Relaxed structures from a DFT study of an O vacancy in amorphous In-Ga oxide (In:Ga = 1:2)

They can include metastable forms and reference structures, such as a clean host or a free molecule. Learned potentials proposed many of the starting structures, and made any amorphous part.

A periodic cell (Ga48In24O107), relaxed in HSE06:
179
Lattice="13.0232 0 0 0 13.0232 0 0 0 13.0232" pbc="T T T"
In 12.755 0.424 0.046
O 2.284 10.506 0.068
O 0.453 7.251 0.222
O 9.214 3.38 0.385
Ga 9.254 8.118 0.503
O 9.605 9.984 0.494
Ga 11.333 10.597 0.461
O 8.445 6.298 0.575
O 2.92 1.123 0.663
O 0.478 2.269 0.706
O 11.938 4.404 0.75
Ga 2.73 12.284 0.704
Ga 7.439 3.445 0.931
In 2.195 8.453 1.071
O 9.018 12.462 1.053
In 3.515 4.675 1.194
O 11.069 1.345 1.312
O 6.718 1.77 1.299
Ga 0.431 5.697 1.252
O 6.854 9.52 1.503
In 5.1 10.665 1.504
O 0.961 12.676 1.602
In 5.799 7.574 1.692
Ga 8.167 10.874 1.705
Ga 11.975 2.941 2.021
O 5.168 5.588 2.033
O 6.594 12.173 1.972
Ga 1.698 1.62 2.128
O 2.165 6.171 2.067
O 4.156 8.792 2.064
O 11.661 10.951 2.203
O 3.538 11.725 2.259
O 9.4 8.323 2.425
O 2.686 3.434 2.739
O 7.675 4.09 2.68
In 10.113 12.972 2.732
O 1.68 9.345 2.828
Ga 6.77 0.769 2.938
O 12.837 5.254 3.001
O 9.963 5.697 3.13
In 0.608 11.144 3.058
O 0.211 2.221 3.164
O 6.914 6.923 3.341
O 2.759 0.991 3.522
O 10.735 2.972 3.496
Ga 6.22 5.033 3.463
Ga 8.735 7.032 3.493
O 8.965 11.032 3.469
In 10.655 9.584 3.557
O 8.45 0.905 3.728
Ga 9.276 4.033 3.68
Ga 3.91 2.358 3.826
In 1.703 5.059 3.897
Ga 11.56 6.159 3.96
O 11.906 7.93 3.978
Ga 3.3 9.177 3.975
Ga 3.472 12.352 4.027
O 5.311 0.915 4.054
O 5.193 3.633 4.102
O 11.342 0.008 4.412
O 4.41 10.669 4.398
O 12.408 10.332 4.648
O 1.777 11.794 4.574
In 12.239 1.975 4.932
O 4.404 7.886 4.906
Ga 0.22 8.589 5.199
O 3.097 5.27 5.343
O 8.647 7.258 5.324
O 8.77 4.376 5.39
O 6.274 5.404 5.429
O 0.839 6.64 5.422
O 2.028 8.947 5.373
In 6.406 7.553 5.484
O 0.543 3.89 5.571
In 8.214 10.991 5.618
In 9.021 1.223 5.725
O 3.547 2.542 5.734
O 10.085 9.904 5.655
Ga 11.391 11.613 5.692
Ga 4.624 4.426 5.782
O 11.185 5.686 5.763
O 6.676 9.635 5.912
Ga 5.054 11.003 6.088
O 3.793 12.576 6.123
O 0.78 1.345 6.186
O 7.311 2.157 6.241
In 5.341 1.258 6.258
In 2.908 7.198 6.256
O 6.449 12.299 6.288
O 10.756 2.091 6.434
Ga 1.836 2.799 6.418
Ga 12.893 5.413 6.412
Ga 9.411 5.979 6.48
O 9.65 12.361 6.454
In 1.689 12.559 6.472
Ga 7.284 3.996 6.565
O 12.792 11.737 6.885
O 12.394 8.452 6.952
Ga 10.604 8.889 7.118
O 5.457 3.666 7.26
O 4.131 6.036 7.588
O 6.563 7.582 7.646
O 8.459 4.935 7.788
O 9.745 7.425 7.836
O 4.864 10.078 7.761
O 7.857 10.936 7.923
O 2.285 8.322 8.048
Ga 6.691 9.427 7.98
O 2.145 3.321 8.127
Ga 11.098 1.818 8.205
O 0.185 5.679 8.17
O 5.529 0.889 8.28
O 10.559 10.306 8.303
Ga 6.672 12.405 8.329
In 0.392 7.736 8.591
Ga 9.506 11.895 8.565
Ga 5.409 6.686 8.744
Ga 12.718 12.137 8.658
O 1.318 13.009 8.72
O 11.141 0.055 8.777
O 12.388 2.982 8.848
In 3.901 4.239 8.81
O 8.26 0.28 8.873
Ga 3.561 9.306 8.875
Ga 0.864 4.211 9.232
O 9.857 2.577 9.392
Ga 8.701 4.582 9.595
O 7.355 9.137 9.714
O 12.842 10.641 9.749
In 8.964 7.816 9.827
O 4.571 7.998 9.77
O 7.496 3.254 9.942
O 5.404 5.276 9.932
O 5.766 11.943 9.938
Ga 5.128 0.927 10.05
O 2.351 5.128 9.976
Ga 11.101 10.138 10.104
Ga 8.284 1.577 10.184
O 3.011 10.414 10.239
Ga 11.331 3.488 10.332
Ga 1.828 0.672 10.355
O 4.534 2.796 10.421
O 7.91 6.126 10.392
O 10.884 8.363 10.437
O 9.709 11.266 10.475
O 0.49 7.737 10.62
O 3.573 0.217 10.726
O 10.111 4.792 10.825
Ga 6.04 3.799 10.893
O 12.867 4.555 10.851
O 1.616 2.378 11.086
Ga 4.419 11.376 11.078
O 6.531 1.273 11.245
Ga 7.167 9.819 11.438
In 1.17 10.557 11.361
In 1.694 6.257 11.514
Ga 4.608 8.093 11.602
O 0.966 12.642 11.606
O 9.106 0.916 11.742
O 11.662 2.32 11.79
O 5.33 9.766 11.811
Ga 12.148 7.922 11.928
O 8.158 8.313 11.978
Ga 7.299 6.312 12.145
Ga 9.373 12.095 12.138
Ga 0.343 3.371 12.232
O 7.596 11.423 12.225
In 3.363 2.644 12.305
O 3.023 7.632 12.344
O 12.447 9.705 12.352
O 6.698 4.395 12.515
O 11.245 12.157 12.525
O 5.73 7.09 12.649
Ga 10.153 1.928 12.827
O 10.806 7.207 12.949
O 4.654 12.043 12.852
In 6.536 0.1 12.965
O 1.481 4.729 12.976
In 10.177 5.22 12.952

A periodic cell (Ga48In24O107), relaxed in r2SCAN:
179
Lattice="13.0232 0 0 0 13.0232 0 0 0 13.0232" pbc="T T T"
In 6.631 0.073 0.087
O 0.389 7.21 0.13
O 2.118 10.361 0.06
In 10.141 5.309 0.332
Ga 9.137 8.297 0.428
Ga 11.363 10.622 0.406
O 1.037 2.122 0.568
O 8.305 6.479 0.642
O 9.616 10.128 0.593
Ga 2.697 12.125 0.552
O 12.046 4.379 0.804
O 9.329 3.392 1.013
In 2.313 8.39 1.118
O 8.901 12.656 1.05
O 11.202 1.52 1.2
Ga 7.498 3.331 1.19
In 3.419 4.738 1.21
Ga 0.418 5.693 1.225
In 5.183 10.517 1.248
O 7.031 9.465 1.401
O 6.68 1.712 1.49
In 5.96 7.504 1.483
O 0.919 12.682 1.545
Ga 8.224 10.934 1.722
O 4.313 8.713 1.876
O 5.144 5.571 1.952
O 2.073 6.339 2.049
Ga 11.844 3.067 2.122
O 12.002 10.544 2.053
O 3.56 11.582 2.09
O 6.557 12.063 2.065
Ga 1.387 1.368 2.264
O 9.436 8.327 2.378
In 10.039 0.287 2.666
O 3.138 1.177 2.703
O 2.556 3.734 2.842
O 7.565 4.109 2.868
O 1.837 9.343 2.897
O 12.748 5.325 3.014
O 9.936 5.689 3.039
In 0.743 11.132 3.049
Ga 6.691 0.655 3.076
O 0.138 2.295 3.182
O 6.859 6.943 3.293
Ga 8.693 7.065 3.406
O 9.075 11.134 3.424
Ga 6.078 5.065 3.467
In 10.695 9.634 3.457
O 10.646 2.936 3.577
Ga 9.223 4.066 3.713
Ga 3.68 12.513 3.688
O 8.365 0.919 3.842
Ga 3.684 2.562 3.778
In 1.595 5.267 3.939
Ga 11.483 6.246 3.974
O 11.898 7.994 3.99
O 5.178 0.703 4.138
Ga 3.285 9.287 4.112
O 5.073 3.658 4.197
O 11.358 0.076 4.291
O 1.883 12.394 4.288
O 4.33 10.814 4.443
O 12.475 10.426 4.586
O 4.296 7.9 4.894
In 12.146 2.048 4.992
O 8.614 7.305 5.233
Ga 0.182 8.7 5.223
In 6.373 7.69 5.33
O 8.767 4.424 5.428
O 6.207 5.48 5.394
O 0.801 6.764 5.429
O 2.913 5.247 5.476
O 1.975 9.145 5.492
O 3.237 2.268 5.571
O 0.377 4.012 5.599
O 10.124 9.967 5.603
In 8.253 11.079 5.561
Ga 11.406 11.685 5.593
O 11.096 5.788 5.769
O 6.685 9.748 5.791
In 8.948 1.249 5.869
Ga 4.551 4.663 5.854
Ga 5.017 11.163 6.13
O 7.2 2.192 6.185
In 5.195 1.309 6.339
O 0.615 1.465 6.317
In 2.794 7.28 6.321
O 6.495 12.378 6.336
Ga 1.72 2.942 6.402
Ga 7.172 4.019 6.406
O 9.729 12.408 6.448
In 1.743 12.734 6.363
O 10.702 2.151 6.497
Ga 12.796 5.571 6.462
Ga 9.277 6.054 6.481
O 3.81 12.611 6.466
O 12.858 11.784 6.728
O 12.325 8.499 6.918
O 5.273 3.554 7.142
Ga 10.535 8.933 7.09
O 6.594 7.66 7.435
O 4.19 6.068 7.468
O 8.093 5.02 7.715
O 4.883 10.043 7.68
O 9.648 7.453 7.782
Ga 6.751 9.484 7.856
O 7.971 10.953 7.876
O 2.191 3.502 8.051
O 2.24 8.35 8.096
Ga 11.33 1.837 8.191
O 0.153 5.883 8.207
O 10.598 10.298 8.338
O 5.66 0.852 8.371
Ga 6.79 12.399 8.387
Ga 12.794 12.019 8.529
Ga 5.453 6.845 8.566
Ga 9.63 11.919 8.569
O 1.369 12.942 8.585
O 11.29 0.052 8.748
In 0.257 8.015 8.679
In 3.999 4.331 8.842
Ga 3.58 9.34 8.818
O 8.388 0.323 8.896
O 12.514 3.102 8.855
Ga 0.923 4.391 9.149
O 10.084 2.628 9.344
Ga 7.546 4.719 9.431
O 12.95 10.438 9.513
O 5.808 5.392 9.621
O 7.321 9.007 9.563
O 4.551 7.987 9.697
O 2.431 5.274 9.916
In 9.015 7.805 9.862
O 6.083 11.52 9.926
Ga 5.036 1.202 9.996
Ga 8.616 1.774 10.047
O 7.333 3.069 10.128
Ga 1.857 0.538 10.215
O 11.079 8.206 10.193
Ga 11.184 10.098 10.182
O 3.103 10.401 10.232
O 4.528 2.948 10.265
Ga 11.434 3.519 10.402
O 3.66 0.097 10.506
O 9.835 11.335 10.492
O 8.315 5.959 10.586
O 0.671 7.984 10.701
O 12.996 4.62 10.871
O 1.811 2.203 11.04
Ga 4.552 11.378 10.97
Ga 7.188 10.033 11.143
In 1.201 10.343 11.228
O 0.909 12.479 11.401
In 1.728 6.316 11.494
Ga 4.699 8.054 11.528
O 6.025 1.336 11.605
O 9.155 1.152 11.749
O 12.022 2.206 11.747
Ga 5.705 3.197 11.691
O 10.166 4.031 11.668
O 8.344 8.606 11.783
O 5.422 9.708 11.837
Ga 12.117 7.888 11.88
O 12.165 9.774 12.012
Ga 0.658 3.299 12.109
O 7.68 11.547 12.149
Ga 9.415 12.291 12.117
Ga 7.343 6.003 12.152
O 3.15 7.556 12.37
O 5.822 6.934 12.454
In 3.162 1.536 12.699
Ga 10.259 2.371 12.691
O 6.899 4.216 12.673
O 11.211 12.254 12.651
In 12.792 0.498 12.848
O 4.748 11.978 12.759
O 10.696 7.271 12.893
O 4.283 3.262 12.999
O 1.634 4.733 12.985

A periodic cell (Ga48In24O107), relaxed in HSE06:
179
Lattice="13.0232 0 0 0 13.0232 0 0 0 13.0232" pbc="T T T"
In 6.628 0.061 0.072
O 0.391 7.2 0.112
O 2.118 10.37 0.057
In 10.152 5.301 0.294
Ga 9.151 8.279 0.422
Ga 11.371 10.602 0.41
O 1.03 2.107 0.567
O 8.329 6.459 0.624
O 9.626 10.108 0.588
Ga 2.703 12.121 0.57
O 12.032 4.391 0.834
O 9.333 3.402 0.989
In 2.334 8.394 1.113
O 8.925 12.626 1.057
O 11.183 1.515 1.202
Ga 7.511 3.329 1.187
In 3.411 4.74 1.218
Ga 0.416 5.701 1.222
In 5.198 10.527 1.246
O 7.028 9.471 1.407
O 6.707 1.701 1.473
In 5.958 7.508 1.484
O 0.913 12.672 1.559
Ga 8.236 10.917 1.724
O 4.328 8.721 1.806
O 5.132 5.581 1.952
O 2.077 6.346 2.032
O 6.573 12.067 2.045
Ga 11.813 3.057 2.116
O 12.008 10.506 2.057
O 3.597 11.602 2.092
Ga 1.368 1.361 2.262
O 9.437 8.325 2.382
In 10.031 0.275 2.665
O 3.101 1.179 2.755
O 2.548 3.75 2.842
O 7.572 4.116 2.859
O 1.876 9.369 2.883
O 12.761 5.377 3.018
Ga 6.692 0.649 3.061
O 9.93 5.705 3.073
In 0.731 11.116 3.054
O 0.117 2.295 3.169
O 6.855 6.951 3.288
Ga 8.686 7.075 3.416
O 9.073 11.111 3.433
Ga 6.081 5.07 3.455
In 10.693 9.628 3.464
O 10.639 2.954 3.582
Ga 9.219 4.085 3.725
Ga 3.678 12.517 3.699
O 8.366 0.912 3.829
Ga 3.67 2.583 3.777
In 1.592 5.284 3.932
Ga 11.479 6.252 3.988
O 11.879 8 4.031
O 5.187 0.693 4.133
Ga 3.266 9.322 4.15
O 5.083 3.651 4.165
O 11.352 0.074 4.276
O 1.886 12.344 4.299
O 4.325 10.829 4.47
O 12.466 10.427 4.59
O 4.303 7.951 4.91
In 12.144 2.034 4.975
O 8.592 7.298 5.241
In 6.367 7.69 5.34
Ga 0.162 8.698 5.251
O 8.76 4.431 5.438
O 2.965 5.319 5.4
O 6.191 5.478 5.379
O 0.801 6.764 5.453
O 1.951 9.139 5.495
O 3.274 2.348 5.585
O 0.402 4.014 5.599
O 10.13 9.965 5.619
In 8.26 11.061 5.578
Ga 11.392 11.687 5.588
In 8.946 1.25 5.845
Ga 4.545 4.623 5.823
O 11.097 5.784 5.78
O 6.704 9.741 5.807
O 7.21 2.194 6.18
Ga 5.004 11.189 6.152
In 5.213 1.31 6.337
O 0.642 1.453 6.258
In 2.81 7.283 6.306
Ga 1.719 2.93 6.406
Ga 7.166 4.026 6.407
O 6.483 12.376 6.353
O 9.71 12.414 6.413
In 1.729 12.711 6.359
O 10.709 2.127 6.477
Ga 12.799 5.558 6.459
Ga 9.272 6.06 6.489
O 3.793 12.642 6.461
O 12.845 11.794 6.724
O 12.329 8.506 6.952
O 5.286 3.566 7.134
Ga 10.539 8.94 7.113
O 6.558 7.672 7.44
O 4.158 6.058 7.478
O 8.086 5.02 7.718
O 4.883 10.064 7.689
O 9.642 7.461 7.788
Ga 6.75 9.492 7.858
O 7.975 10.966 7.878
O 2.189 3.508 8.046
O 2.264 8.353 8.081
Ga 11.315 1.834 8.181
O 0.15 5.864 8.204
O 10.605 10.314 8.343
O 5.658 0.861 8.37
Ga 6.791 12.409 8.392
Ga 12.781 12.017 8.525
Ga 5.426 6.838 8.558
Ga 9.623 11.918 8.594
O 1.349 12.951 8.581
O 11.279 0.051 8.726
In 0.303 7.975 8.661
O 12.517 3.08 8.844
In 3.992 4.334 8.841
Ga 3.589 9.344 8.826
O 8.388 0.321 8.911
Ga 0.921 4.383 9.149
O 10.092 2.619 9.345
Ga 7.53 4.715 9.431
O 12.95 10.459 9.532
O 5.797 5.39 9.605
O 7.351 9.03 9.558
O 4.558 7.993 9.701
O 2.422 5.263 9.926
In 9.004 7.798 9.874
O 6.079 11.534 9.922
Ga 5.036 1.211 9.995
Ga 8.622 1.776 10.051
O 7.345 3.067 10.129
Ga 1.862 0.53 10.21
O 11.04 8.223 10.219
Ga 11.192 10.097 10.182
O 3.098 10.404 10.233
O 4.538 2.958 10.261
Ga 11.45 3.491 10.399
O 3.663 0.098 10.494
O 9.862 11.344 10.504
O 8.293 5.958 10.586
O 0.644 7.943 10.675
O 13 4.585 10.864
O 1.823 2.187 11.05
Ga 4.557 11.379 10.965
Ga 7.194 10.027 11.152
In 1.201 10.373 11.233
O 0.912 12.491 11.405
In 1.727 6.313 11.498
Ga 4.7 8.055 11.533
O 6.007 1.339 11.614
O 9.168 1.146 11.749
Ga 5.675 3.191 11.718
O 10.187 4.02 11.657
O 12.03 2.196 11.759
O 8.331 8.594 11.792
O 5.428 9.706 11.815
Ga 12.117 7.887 11.87
O 12.19 9.767 12.018
Ga 0.673 3.287 12.105
O 7.691 11.553 12.138
Ga 9.43 12.288 12.126
Ga 7.335 5.996 12.159
O 3.138 7.565 12.35
O 5.825 6.94 12.463
In 3.149 1.521 12.705
Ga 10.263 2.367 12.687
O 6.877 4.212 12.681
O 11.225 12.241 12.674
O 4.763 11.966 12.752
In 12.794 0.491 12.851
O 10.708 7.26 12.89
O 4.251 3.252 13.01
O 1.627 4.731 12.986
